Relaxed structures: Ir(001) on Ta2O5(100) (B-type pentoxide structure)

The metal film is strained to fit the substrate, and the learned potential PET-MAD placed it. DFT then relaxed the substrate's upper half and the film's two nearest planes, with the rest of the film rigid.

The substrate's slab alone (80 O and 32 Ta atoms), relaxed in r2SCAN+rVV10:
112
Lattice="0 5.5122 0 -19.383 0 0 0 0 29.905" pbc="T T F"
O -19.236 0.429 5.5
O -14.391 0.429 5.5
O -9.545 0.429 5.5
O -4.699 0.429 5.5
O -14.681 3.185 5.5
O -9.835 3.185 5.5
O -4.989 3.185 5.5
O -0.143 3.185 5.5
O -16.825 0.17 6.339
O -11.979 0.17 6.339
O -7.133 0.17 6.339
O -2.287 0.17 6.339
Ta -15.615 1.677 6.302
Ta -10.769 1.677 6.302
Ta -5.923 1.677 6.302
Ta -1.078 1.677 6.302
O -17.093 2.927 6.341
O -12.247 2.927 6.341
O -7.401 2.927 6.341
O -2.555 2.927 6.341
Ta -18.303 4.433 6.303
Ta -13.458 4.433 6.303
Ta -8.612 4.433 6.303
Ta -3.766 4.433 6.303
O -15.024 1.773 8.095
O -10.179 1.773 8.095
O -5.333 1.773 8.095
O -0.487 1.773 8.095
O -18.896 4.529 8.094
O -14.05 4.529 8.094
O -9.205 4.529 8.094
O -4.359 4.529 8.094
O -17.238 0.889 9.439
O -12.393 0.889 9.439
O -7.547 0.889 9.439
O -2.701 0.889 9.439
O -16.682 3.645 9.439
O -11.836 3.645 9.439
O -6.991 3.645 9.439
O -2.145 3.645 9.439
Ta -15.734 2.117 9.828
Ta -10.888 2.117 9.828
Ta -6.042 2.117 9.828
Ta -1.196 2.117 9.828
Ta -18.187 4.873 9.827
Ta -13.341 4.873 9.827
Ta -8.495 4.873 9.827
Ta -3.649 4.873 9.827
O -14.888 0.32 10.637
O -10.042 0.32 10.637
O -5.196 0.32 10.637
O -0.35 0.32 10.637
O -19.033 3.076 10.637
O -14.187 3.076 10.637
O -9.341 3.076 10.637
O -4.495 3.076 10.637
O -16.612 2.012 11.747
O -11.766 2.011 11.749
O -6.921 2.011 11.749
O -2.075 2.013 11.747
O -17.309 4.768 11.747
O -12.462 4.767 11.749
O -7.617 4.768 11.748
O -2.771 4.769 11.747
Ta -15.764 0.216 12.558
Ta -10.917 0.215 12.558
Ta -6.072 0.215 12.558
Ta -1.226 0.216 12.557
Ta -18.157 2.972 12.557
Ta -13.312 2.971 12.558
Ta -8.466 2.971 12.559
Ta -3.62 2.972 12.558
O -19.105 1.444 12.947
O -14.26 1.443 12.947
O -9.414 1.443 12.948
O -4.567 1.443 12.947
O -14.816 4.199 12.947
O -9.969 4.199 12.948
O -5.123 4.199 12.947
O -0.279 4.199 12.947
O -11.623 0.548 14.293
O -16.475 0.566 14.288
O -6.776 0.553 14.293
O -1.938 0.567 14.288
O -17.448 3.321 14.289
O -12.608 3.303 14.294
O -7.756 3.311 14.292
O -2.909 3.323 14.289
O -9.803 2.119 16.044
O -4.981 2.174 16.005
O -0.168 2.213 16.036
O -14.417 4.907 16.002
O -19.224 4.968 16.025
Ta -15.892 0.648 16.084
Ta -11.038 0.639 16.087
Ta -6.178 0.656 16.082
Ta -1.341 0.668 16.076
O -14.678 2.151 16.101
Ta -18.049 3.422 16.077
Ta -13.202 3.405 16.085
Ta -8.339 3.395 16.088
Ta -3.495 3.414 16.081
O -9.577 4.874 16.072
O -4.696 4.929 16.078
O -17.137 1.901 16.863
O -12.249 1.893 16.877
O -7.395 1.896 16.901
O -2.582 1.902 16.891
O -11.996 4.65 16.898
O -16.812 4.658 16.899
O -7.12 4.653 16.872
O -2.251 4.659 16.869

The substrate's slab alone (80 O and 32 Ta atoms), relaxed in r2SCAN+rVV10:
112
Lattice="0 5.5122 0 -19.383 0 0 0 0 29.905" pbc="T T F"
O -19.236 0.429 5.5
O -14.391 0.429 5.5
O -9.545 0.429 5.5
O -4.699 0.429 5.5
O -14.681 3.185 5.5
O -9.835 3.185 5.5
O -4.989 3.185 5.5
O -0.143 3.185 5.5
O -16.825 0.17 6.339
O -11.979 0.17 6.339
O -7.133 0.17 6.339
O -2.287 0.17 6.339
Ta -15.615 1.677 6.302
Ta -10.769 1.677 6.302
Ta -5.923 1.677 6.302
Ta -1.078 1.677 6.302
O -17.093 2.927 6.341
O -12.247 2.927 6.341
O -7.401 2.927 6.341
O -2.555 2.927 6.341
Ta -18.303 4.433 6.303
Ta -13.458 4.433 6.303
Ta -8.612 4.433 6.303
Ta -3.766 4.433 6.303
O -15.024 1.773 8.095
O -10.179 1.773 8.095
O -5.333 1.773 8.095
O -0.487 1.773 8.095
O -18.896 4.529 8.094
O -14.05 4.529 8.094
O -9.205 4.529 8.094
O -4.359 4.529 8.094
O -17.238 0.889 9.439
O -12.393 0.889 9.439
O -7.547 0.889 9.439
O -2.701 0.889 9.439
O -16.682 3.645 9.439
O -11.836 3.645 9.439
O -6.991 3.645 9.439
O -2.145 3.645 9.439
Ta -15.734 2.117 9.828
Ta -10.888 2.117 9.828
Ta -6.042 2.117 9.828
Ta -1.196 2.117 9.828
Ta -18.187 4.873 9.827
Ta -13.341 4.873 9.827
Ta -8.495 4.873 9.827
Ta -3.649 4.873 9.827
O -14.888 0.32 10.637
O -10.042 0.32 10.637
O -5.196 0.32 10.637
O -0.35 0.32 10.637
O -19.033 3.076 10.637
O -14.187 3.076 10.637
O -9.341 3.076 10.637
O -4.495 3.076 10.637
O -16.61 2.011 11.747
O -11.764 2.011 11.747
O -6.918 2.011 11.747
O -2.073 2.011 11.747
O -17.31 4.767 11.747
O -12.464 4.767 11.747
O -7.619 4.767 11.747
O -2.773 4.767 11.747
Ta -15.764 0.215 12.556
Ta -10.918 0.215 12.556
Ta -6.072 0.215 12.556
Ta -1.227 0.215 12.556
Ta -18.156 2.971 12.556
Ta -13.311 2.971 12.556
Ta -8.465 2.971 12.556
Ta -3.619 2.971 12.556
O -19.106 1.443 12.945
O -14.26 1.443 12.945
O -9.414 1.443 12.945
O -4.568 1.443 12.945
O -14.814 4.199 12.945
O -9.969 4.199 12.945
O -5.123 4.199 12.945
O -0.277 4.199 12.945
O -16.474 0.555 14.289
O -11.628 0.555 14.289
O -6.782 0.555 14.289
O -1.936 0.555 14.289
O -17.446 3.311 14.289
O -12.601 3.311 14.289
O -7.755 3.311 14.289
O -2.909 3.311 14.289
O -14.67 2.155 16.042
O -9.824 2.155 16.042
O -4.978 2.155 16.042
O -0.132 2.155 16.042
O -19.248 4.912 16.042
O -14.402 4.912 16.042
O -9.556 4.912 16.042
O -4.71 4.912 16.042
Ta -15.881 0.65 16.079
Ta -11.035 0.65 16.079
Ta -6.189 0.65 16.079
Ta -1.344 0.65 16.079
Ta -18.038 3.406 16.079
Ta -13.192 3.406 16.079
Ta -8.346 3.406 16.079
Ta -3.5 3.406 16.079
O -17.104 1.897 16.882
O -12.258 1.897 16.882
O -7.412 1.897 16.882
O -2.566 1.897 16.882
O -16.814 4.653 16.882
O -11.968 4.653 16.882
O -7.122 4.653 16.882
O -2.276 4.653 16.882

The strained film alone (56 Ir atoms), relaxed in r2SCAN+rVV10:
56
Lattice="0 5.5122 0 -19.383 0 0 0 0 29.905" pbc="T T F"
Ir -17.691 2.132 19.312
Ir -14.922 2.132 19.312
Ir -12.153 2.132 19.312
Ir -9.384 2.132 19.312
Ir -6.615 2.132 19.312
Ir -3.846 2.132 19.312
Ir -1.077 2.132 19.312
Ir -17.691 4.888 19.312
Ir -14.922 4.888 19.312
Ir -12.153 4.888 19.312
Ir -9.384 4.888 19.312
Ir -6.615 4.888 19.312
Ir -3.846 4.888 19.312
Ir -1.077 4.888 19.312
Ir -19.075 0.754 21.095
Ir -16.306 0.754 21.095
Ir -13.537 0.754 21.095
Ir -10.768 0.754 21.095
Ir -7.999 0.754 21.095
Ir -5.23 0.754 21.095
Ir -2.461 0.754 21.095
Ir -19.075 3.51 21.095
Ir -16.306 3.51 21.095
Ir -13.537 3.51 21.095
Ir -10.768 3.51 21.095
Ir -7.999 3.51 21.095
Ir -5.23 3.51 21.095
Ir -2.461 3.51 21.095
Ir -17.69 2.133 23.002
Ir -14.921 2.133 23.002
Ir -12.152 2.133 23.002
Ir -9.383 2.133 23.002
Ir -6.614 2.133 23.002
Ir -3.845 2.133 23.002
Ir -1.076 2.133 23.002
Ir -17.69 4.889 23.002
Ir -14.921 4.889 23.002
Ir -12.152 4.889 23.002
Ir -9.383 4.889 23.002
Ir -6.614 4.889 23.002
Ir -3.845 4.889 23.002
Ir -1.076 4.889 23.002
Ir -19.074 0.755 24.919
Ir -16.305 0.755 24.919
Ir -13.536 0.755 24.919
Ir -10.767 0.755 24.919
Ir -7.998 0.755 24.919
Ir -5.229 0.755 24.919
Ir -2.46 0.755 24.919
Ir -19.074 3.511 24.919
Ir -16.305 3.511 24.919
Ir -13.536 3.511 24.919
Ir -10.767 3.511 24.919
Ir -7.998 3.511 24.919
Ir -5.229 3.511 24.919
Ir -2.46 3.511 24.919
